Relaxed crystal structures

Fe8Al3 (R-3m), relaxed in r2SCAN:
{"group": "R-3m", "cell": {"a": 4.097, "c": 27.617}, "sites": [["Fe", "6c", 0, 0, 0.0904], ["Fe", "6c", 0, 0, 0.1783], ["Fe", "6c", 0, 0, 0.2726], ["Fe", "6c", 0, 0, 0.3626], ["Al", "3a", 0, 0, 0], ["Al", "6c", 0, 0, 0.4523]]}
